Relaxed surfaces of RbPb26FSe26 (Fm-3m)

Miller indices refer to the conventional cell with roughly a = 18.5 Å. A slab's termination, or an adsorbate's site, needn't be the most stable one. Unless it was free, the lattice is the bulk crystal's, which may come from another functional.

A (100) slab (2 F, 52 Pb, 2 Rb and 52 Se atoms), relaxed in r2SCAN with the first 36 atoms held:
108
Lattice="13.0967 0 0 0 13.0967 0 0 0 31.4219" pbc="T T F"
Rb 0 0 14.211
Pb 4.383 0 14.211
Pb 8.714 0 14.211
Se 6.548 2.175 14.211
Se 2.371 2.371 14.211
Se 10.725 2.371 14.211
Pb 0 4.383 14.211
Pb 4.427 4.427 14.211
Pb 8.669 4.427 14.211
Se 2.175 6.548 14.211
F 6.548 6.548 14.211
Se 10.922 6.548 14.211
Pb 0 8.714 14.211
Pb 4.427 8.669 14.211
Pb 8.669 8.669 14.211
Se 2.371 10.725 14.211
Se 10.725 10.725 14.211
Se 6.548 10.922 14.211
Pb 6.548 6.548 17.211
Se 4.367 0 17.299
Se 8.73 0 17.299
Pb 2.192 2.192 17.31
Pb 6.548 2.18 17.3
Pb 10.905 2.192 17.31
Se 0 4.367 17.299
Se 4.362 4.362 17.304
Se 8.735 4.362 17.304
Pb 2.18 6.548 17.3
Pb 10.917 6.548 17.3
Se 0 8.73 17.299
Se 4.362 8.735 17.304
Se 8.735 8.735 17.304
Pb 2.192 10.905 17.31
Pb 6.548 10.917 17.3
Pb 10.905 10.905 17.31
Se 0 0 17.565
Pb 0 0 8.032
Pb 4.368 0 8.115
Pb 8.729 0 8.115
Se 2.196 2.196 8.065
Se 6.548 2.181 8.073
Se 10.9 2.196 8.065
Pb 0 4.368 8.115
Pb 4.361 4.361 8.136
Pb 8.736 4.361 8.136
Se 2.181 6.548 8.073
Se 10.915 6.548 8.073
Pb 0 8.729 8.115
Pb 4.361 8.736 8.136
Pb 8.736 8.736 8.136
Se 2.196 10.9 8.065
Se 6.548 10.915 8.073
Se 10.9 10.9 8.065
Se 6.548 6.548 8.294
Se 0 0 10.858
Se 4.366 0 10.996
Se 8.73 0 10.996
Pb 2.179 2.179 10.977
Pb 6.548 2.179 10.983
Pb 10.917 2.179 10.977
Se 0 4.366 10.996
Se 4.361 4.361 11.008
Se 8.736 4.361 11.008
Pb 2.179 6.548 10.983
Pb 10.918 6.548 10.983
Se 0 8.73 10.996
Se 4.361 8.736 11.008
Se 8.736 8.736 11.008
Pb 2.179 10.917 10.977
Pb 6.548 10.918 10.983
Pb 10.917 10.917 10.977
Pb 6.548 6.548 11.134
Se 6.548 6.548 20.257
Pb 4.353 0 20.497
Pb 8.743 0 20.497
Se 2.188 2.188 20.495
Se 6.548 2.183 20.496
Se 10.909 2.188 20.495
Pb 0 4.353 20.497
Pb 4.395 4.395 20.508
Pb 8.702 4.395 20.508
Se 2.183 6.548 20.496
Se 10.913 6.548 20.496
Pb 0 8.743 20.497
Pb 4.395 8.702 20.508
Pb 8.702 8.702 20.508
Se 2.188 10.909 20.495
Se 6.548 10.913 20.496
Se 10.909 10.909 20.495
Pb 0 0 20.597
F 0 0 22.957
Se 4.381 0 23.425
Se 8.716 0 23.425
Pb 6.548 2.137 23.368
Pb 2.195 2.195 23.364
Pb 10.902 2.195 23.364
Se 4.207 4.207 23.447
Se 8.89 4.207 23.447
Se 0 4.381 23.425
Pb 2.137 6.548 23.368
Pb 10.96 6.548 23.368
Se 0 8.716 23.425
Se 4.207 8.89 23.447
Se 8.89 8.89 23.447
Pb 2.195 10.902 23.364
Pb 10.902 10.902 23.364
Pb 6.548 10.96 23.368
Rb 6.548 6.548 24.017

A (100) slab (2 F, 52 Pb, 2 Rb and 52 Se atoms), relaxed in r2SCAN:
108
Lattice="13.0967 0 0 0 13.0967 0 0 0 31.8676" pbc="T T F"
Pb 6.548 6.548 8.052
Se 0 0 8.177
Se 4.362 0 8.244
Se 8.735 0 8.244
Se 0 4.362 8.244
Se 4.374 4.374 8.198
Se 8.723 4.374 8.198
Se 0 8.735 8.244
Se 4.374 8.723 8.198
Se 8.723 8.723 8.198
Pb 2.14 2.14 8.283
Pb 10.957 2.14 8.283
Pb 6.548 2.185 8.251
Pb 2.185 6.548 8.251
Pb 10.912 6.548 8.251
Pb 6.548 10.912 8.251
Pb 2.14 10.957 8.283
Pb 10.957 10.957 8.283
F 6.548 6.548 10.286
Pb 4.413 4.413 11.047
Pb 8.683 4.413 11.047
Pb 4.413 8.683 11.047
Pb 8.683 8.683 11.047
Pb 4.386 0 11.118
Pb 8.711 0 11.118
Se 6.548 2.177 11.118
Se 2.366 2.366 11.145
Se 10.73 2.366 11.145
Pb 0 4.386 11.118
Se 2.177 6.548 11.118
Se 10.92 6.548 11.118
Pb 0 8.711 11.118
Se 2.366 10.73 11.145
Se 10.73 10.73 11.145
Se 6.548 10.92 11.118
Rb 0 0 11.472
Pb 6.548 6.548 14.324
Se 4.369 0 14.469
Se 8.728 0 14.469
Pb 2.206 2.206 14.494
Pb 6.548 2.172 14.45
Pb 10.891 2.206 14.494
Se 0 4.369 14.469
Se 4.356 4.356 14.452
Se 8.741 4.356 14.452
Pb 2.172 6.548 14.45
Pb 10.924 6.548 14.45
Se 0 8.728 14.469
Se 4.356 8.741 14.452
Se 8.741 8.741 14.452
Pb 2.206 10.891 14.494
Pb 6.548 10.924 14.45
Pb 10.891 10.891 14.494
Se 0 0 14.765
Se 6.548 6.548 17.103
Pb 4.376 0 17.417
Pb 8.721 0 17.417
Se 2.193 2.193 17.415
Se 6.548 2.18 17.398
Se 10.904 2.193 17.415
Pb 4.342 4.342 17.374
Pb 8.754 4.342 17.374
Pb 0 4.376 17.417
Se 2.18 6.548 17.398
Se 10.917 6.548 17.398
Pb 0 8.721 17.417
Pb 4.342 8.754 17.374
Pb 8.754 8.754 17.374
Se 2.193 10.904 17.415
Se 6.548 10.917 17.398
Se 10.904 10.904 17.415
Pb 0 0 17.543
Rb 6.548 6.548 20.396
Se 4.371 0 20.749
Se 8.725 0 20.749
Pb 6.548 2.162 20.75
Se 4.182 4.182 20.723
Se 8.915 4.182 20.723
Se 0 4.371 20.749
Pb 2.162 6.548 20.75
Pb 10.934 6.548 20.75
Se 0 8.725 20.749
Se 4.182 8.915 20.723
Se 8.915 8.915 20.723
Pb 6.548 10.934 20.75
Pb 2.135 2.135 20.82
Pb 10.962 2.135 20.82
Pb 2.135 10.962 20.82
Pb 10.962 10.962 20.82
F 0 0 21.581
Pb 4.363 0 23.617
Pb 8.733 0 23.617
Se 6.548 2.186 23.623
Pb 0 4.363 23.617
Pb 4.409 4.409 23.585
Pb 8.688 4.409 23.585
Se 2.186 6.548 23.623
Se 10.91 6.548 23.623
Pb 0 8.733 23.617
Pb 4.409 8.688 23.585
Pb 8.688 8.688 23.585
Se 6.548 10.91 23.623
Se 2.174 2.174 23.67
Se 10.922 2.174 23.67
Se 6.548 6.548 23.691
Se 2.174 10.922 23.67
Se 10.922 10.922 23.67
Pb 0 0 23.816

A (210) slab (3 F, 78 Pb, 3 Rb and 78 Se atoms), relaxed in r2SCAN:
162
Lattice="18.5215 0 0 -9.2607 20.7077 0 0 0 27.1824" pbc="T T F"
Se 6.189 0 8.131
Se 12.333 0 8.131
Se 3.118 6.899 8.116
Se 15.404 6.899 8.116
Se 0 13.712 8.097
Se 9.261 20.636 8.073
Pb 0 6.993 8.191
Se 6.185 13.758 8.163
Se 12.336 13.758 8.163
Pb 3.089 0.017 8.281
Pb 15.432 0.017 8.281
Pb 9.261 0.189 8.344
Se 9.261 6.758 8.309
Pb 6.146 6.915 8.325
Pb 12.376 6.915 8.325
Pb -2.99 13.822 8.31
Pb 2.99 13.822 8.31
Pb 9.261 13.813 8.391
Rb 0 16.909 8.885
Pb 0 2.467 9.371
Se 3.087 2.617 9.426
Pb 6.147 2.552 9.413
Pb 12.375 2.552 9.413
Se 15.434 2.617 9.426
Pb -3.078 9.44 9.425
Pb 3.078 9.44 9.425
Se 0 9.559 9.432
Pb -6.182 16.278 9.439
Pb 6.182 16.278 9.439
Se -3.298 16.422 9.436
Se 3.298 16.422 9.436
Se 9.261 2.738 9.476
Pb 9.261 9.374 9.489
Se 6.18 9.523 9.452
Se 12.342 9.523 9.452
F 9.261 15.667 9.623
Se 0 5.594 10.632
Pb 3.059 5.544 10.688
Pb 15.462 5.544 10.688
Pb 6.151 12.415 10.733
Pb 12.371 12.415 10.733
Pb 0 12.53 10.671
Pb 9.261 19.339 10.719
Pb -3.107 19.378 10.745
Pb 3.107 19.378 10.745
Se 6.167 5.565 10.846
Se 12.355 5.565 10.846
Se -3.086 12.464 10.847
Se 3.086 12.464 10.847
Se -6.156 19.388 10.821
Se 6.156 19.388 10.821
Pb 9.261 5.538 10.859
Se 9.261 12.399 10.858
Se 0 19.649 10.941
Se 0 1.22 11.987
Se 6.182 1.436 12.09
Se 12.34 1.436 12.09
Se -3.085 8.313 12.096
Se 3.085 8.313 12.096
Pb 0 8.374 12.109
Se -6.188 15.216 12.122
Se 6.188 15.216 12.122
Pb 3.1 1.44 12.15
Pb 15.422 1.44 12.15
Pb 9.261 1.667 12.241
Se 9.261 8.319 12.166
Pb 6.156 8.364 12.177
Pb 12.365 8.364 12.177
Se 0 15.201 12.216
Pb -3.069 15.271 12.158
Pb 3.069 15.271 12.158
Pb 9.261 15.144 12.306
Pb 0 17.941 13.545
Rb 0 4.142 13.591
Se 3.343 4.142 13.591
Pb 6.157 4.142 13.591
F 9.261 4.142 13.591
Pb 12.364 4.142 13.591
Se 15.178 4.142 13.591
Se 0 11.007 13.6
Se 6.167 11.029 13.614
Pb 9.261 11.05 13.638
Se 12.354 11.029 13.614
Pb -3.053 11.056 13.592
Pb 3.053 11.056 13.592
Pb -6.207 17.935 13.59
Pb 6.207 17.935 13.59
Se -3.093 17.961 13.568
Se 3.093 17.961 13.568
Se 9.261 17.983 13.582
Pb 9.261 6.616 14.941
Pb 0 13.847 14.877
Pb 3.1 6.843 15.032
Pb 15.422 6.843 15.032
Pb 6.192 13.72 15.024
Pb 12.329 13.72 15.024
Se 9.261 13.79 14.966
Pb -3.104 20.626 15.005
Pb 3.104 20.626 15.005
Se 0 20.671 15.017
Se 6.182 6.847 15.093
Se 12.34 6.847 15.093
Se -3.073 13.775 15.061
Se 3.073 13.775 15.061
Pb 9.261 20.617 15.073
Se -6.176 20.678 15.087
Se 6.176 20.678 15.087
Se 0 7.063 15.195
Se 9.261 9.342 16.242
Se 6.167 2.718 16.336
Pb 9.261 2.745 16.324
Se 12.355 2.718 16.336
Se -6.175 16.527 16.335
Se 6.175 16.527 16.335
Se 0 16.592 16.324
Se -3.105 9.602 16.361
Se 3.105 9.602 16.361
Pb 6.154 9.613 16.438
Pb 12.367 9.613 16.438
Pb -3.11 16.576 16.449
Pb 3.11 16.576 16.449
Pb 3.059 2.739 16.494
Pb 15.462 2.739 16.494
Pb 0 9.652 16.464
Pb 9.261 16.461 16.512
Se 0 2.689 16.55
F 0 13.323 17.559
Se 9.261 5.545 17.706
Se 5.963 12.569 17.747
Se 12.558 12.569 17.747
Pb -3.078 12.713 17.744
Pb 3.078 12.713 17.744
Se -3.081 19.468 17.731
Se 3.081 19.468 17.731
Pb 0 19.616 17.694
Se 3.087 5.666 17.756
Pb 6.147 5.731 17.769
Pb 12.375 5.731 17.769
Se 15.434 5.666 17.756
Pb 0 5.816 17.811
Se 9.261 19.432 17.75
Pb -6.182 19.55 17.757
Pb 6.182 19.55 17.757
Rb 9.261 12.082 18.297
Pb 9.261 8.094 18.839
Pb 0 15.178 18.791
Pb 6.146 1.368 18.858
Pb 12.376 1.368 18.858
Se 9.261 1.525 18.873
Pb -3.089 8.266 18.901
Pb 3.089 8.266 18.901
Pb -6.271 15.169 18.872
Pb 6.271 15.169 18.872
Pb 0 1.29 18.991
Se -3.075 15.233 19.019
Se 3.075 15.233 19.019
Se 3.118 1.384 19.066
Se 15.404 1.384 19.066
Se 6.189 8.283 19.051
Se 12.333 8.283 19.051
Se 0 8.355 19.11
Se 9.261 15.279 19.085
